Relaxed surfaces of MgGa2S4 (I-4)

Miller indices refer to the conventional cell with roughly a = 5.5 Å, c = 10.2 Å. A slab's termination, or an adsorbate's site, needn't be the most stable one. Unless it was free, the lattice is the bulk crystal's, which may come from another functional.

A (101) slab (6 Ga, 3 Mg and 12 S atoms), relaxed in r2SCAN+rVV10 with the first 7 atoms held:
21
Lattice="5.4846 0 0 -2.7423 5.775 0 0 0 27.5191" pbc="T T F"
S 1.301 5.047 11.987
Mg 2.742 3.171 12.616
S 1.298 1.296 13.242
Ga 0 5.407 13.823
S -1.301 3.675 14.529
Ga 0 1.868 15.029
S 4.187 0.06 15.532
S 3.943 1.848 7.067
Mg 5.266 0.215 8.07
S 1.334 3.91 8.443
Ga 2.837 2.227 8.898
S 1.493 0.529 9.757
Ga -0.023 4.439 10.167
S 4.187 2.663 10.753
S 1.266 2.424 16.886
Mg 2.745 0.591 17.382
S -1.328 4.407 18.104
Ga 0.03 2.647 18.765
S 4.132 0.953 19.434
Ga 2.416 4.747 19.385
S 1.387 3.174 20.481

A (100) slab (8 Ga, 4 Mg and 16 S atoms), relaxed in r2SCAN+rVV10:
28
Lattice="5.4846 0 0 0 10.1648 0 0 0 25.436" pbc="T T F"
S 1.157 6.249 6.998
S 4.099 8.961 7.234
Ga 0.026 7.56 8.295
Mg 2.462 5.429 8.725
Ga 3.05 9.733 8.95
S 4.015 1.372 9.903
S 1.299 8.818 9.883
S 1.299 3.719 10.043
S 4.228 6.47 9.978
Ga 5.437 5.089 11.3
Mg 0.025 0.079 11.385
Ga 2.724 2.558 11.388
S 1.283 6.449 12.588
S 4.18 3.762 12.659
S 1.459 1.367 12.848
S 4.047 8.844 12.777
Ga 0.018 7.64 14.048
Ga 2.79 0.007 14.136
Mg 2.717 5.161 14.051
S 1.444 8.801 15.393
S 3.998 1.388 15.458
S 4.212 6.455 15.533
S 1.443 3.736 15.552
Ga 5.177 4.651 16.486
Mg 0.28 0.346 16.711
Ga 2.717 2.477 17.141
S 4.128 3.879 18.202
S 1.585 1.167 18.438

A (211) slab (10 Ga, 5 Mg and 20 S atoms), relaxed in r2SCAN+rVV10 with the first 13 atoms held:
35
Lattice="6.393 0 0 -0.6647 10.0294 0 0 0 26.057" pbc="T T F"
S 3.538 9.12 10.987
Ga 4.884 4.937 11.333
S 2.761 5.656 11.744
Mg 4.04 1.344 11.929
S 1.728 2.084 12.236
S 0.412 8.574 12.748
Ga 1.688 4.187 13.121
S 5.891 4.777 13.371
Ga 0.844 0.594 13.717
S 5.114 1.313 14.128
Mg 5.728 7.03 14.313
S 3.415 7.771 14.621
S 2.764 4.231 15.132
S 4.2 0.815 7.545
S 2.781 7.14 7.804
S 1.438 3.559 8.202
Mg -0.083 1.662 8.631
Ga 3.189 2.418 8.651
Ga 2.679 9.007 8.855
S 0.504 9.789 9.279
Mg 1.753 5.779 9.447
S 5.794 6.375 9.853
S 4.805 2.903 10.207
Ga 5.716 8.487 10.762
Ga 3.429 9.841 15.571
S 1.893 0.447 15.721
Ga 2.527 6.288 16.135
S 0.366 6.984 16.537
Mg 1.812 2.658 16.824
S 5.902 3.329 17.164
Ga 5.382 5.437 17.39
S 4.484 9.828 17.54
Ga 4.492 1.789 18.133
S 3.499 6.181 18.15
S 2.723 2.511 19.02

A (103) slab (8 Ga, 4 Mg and 16 S atoms), relaxed in r2SCAN+rVV10 with the first 12 atoms held:
28
Lattice="5.4846 0 0 -2.7423 9.6701 0 0 0 25.2667" pbc="T T F"
Ga 0 2.671 10.509
S 4.183 4.486 10.978
Ga 0 6.34 11.23
S -1.445 8.072 11.557
Mg 2.742 0.338 11.95
S 1.301 2.278 12.342
S 1.445 5.858 12.925
Ga 2.742 7.675 13.392
S 1.441 9.49 13.86
Ga 0 1.674 14.112
S 4.04 3.406 14.44
Mg 0 5.342 14.833
S -1.425 5.567 7.058
S -1.004 9.249 7.322
Ga -0.375 7.202 7.933
Ga 2.524 1.113 8.629
S 1.311 2.99 8.621
Mg 2.774 4.999 8.976
S 1.279 6.969 9.448
S 4.232 0.783 10.01
S -1.414 7.316 15.205
S 1.434 1.241 15.798
Ga 2.827 3.029 16.394
S 1.46 4.914 16.731
Ga 2.527 6.871 16.821
Mg 5.247 0.822 17.564
S 3.86 2.592 18.241
S 1.861 8.298 18.224

A (110) slab (16 Ga, 8 Mg and 32 S atoms), relaxed in r2SCAN+rVV10:
56
Lattice="7.7563 0 0 0 10.1648 0 0 0 29.8377" pbc="T T F"
S 5.681 5.859 6.355
S 2.011 6.358 7.217
Ga 3.977 5.394 7.508
Mg 7.311 6.277 8.018
S 0.007 8.611 8.832
S 3.804 3.707 9.064
S 7.713 3.965 9.146
Ga 2.048 7.747 9.059
S 3.969 8.855 9.08
Ga 5.817 2.925 9.571
Mg 0.018 9.916 10.856
Ga 3.863 10.072 10.925
S 2 1.245 11.013
S 5.787 1.242 10.988
S 5.915 6.311 11.085
S 1.886 6.473 11.08
Ga 0.11 5.092 11.161
Mg 3.805 5.06 11.179
S 0.009 3.655 12.904
S 3.886 8.813 12.853
Ga 1.919 2.407 12.972
Ga 5.786 7.59 12.978
S 7.739 8.746 13.044
S 3.874 3.592 13.111
S 1.821 1.265 14.936
S 5.939 1.279 14.939
Ga 3.878 4.98 14.939
Mg 7.752 5.036 14.934
S 2.057 6.348 14.902
S 5.696 6.361 14.899
Ga 0 10.062 14.899
Mg 3.882 10.118 14.904
S 0.004 8.674 16.727
S 3.895 3.663 16.794
Ga 5.849 2.507 16.86
Ga 1.959 7.49 16.865
S 3.87 8.738 16.933
S 7.749 3.731 16.985
Ga 3.768 0.01 18.676
Mg 0.073 10.143 18.659
S 5.72 1.229 18.753
S 1.992 1.39 18.758
S 1.878 6.327 18.824
S 5.848 6.324 18.849
Ga 0.016 4.989 18.913
Mg 3.86 4.833 18.981
Ga 5.818 8.008 20.267
S 3.922 9.048 20.692
Ga 1.83 2.664 20.778
S 7.665 3.773 20.758
S 0.074 8.79 20.773
S 3.871 3.529 21.006
Mg 4.323 1.195 21.82
Ga 7.657 0.312 22.329
S 1.867 1.275 22.62
S 5.954 0.776 23.483
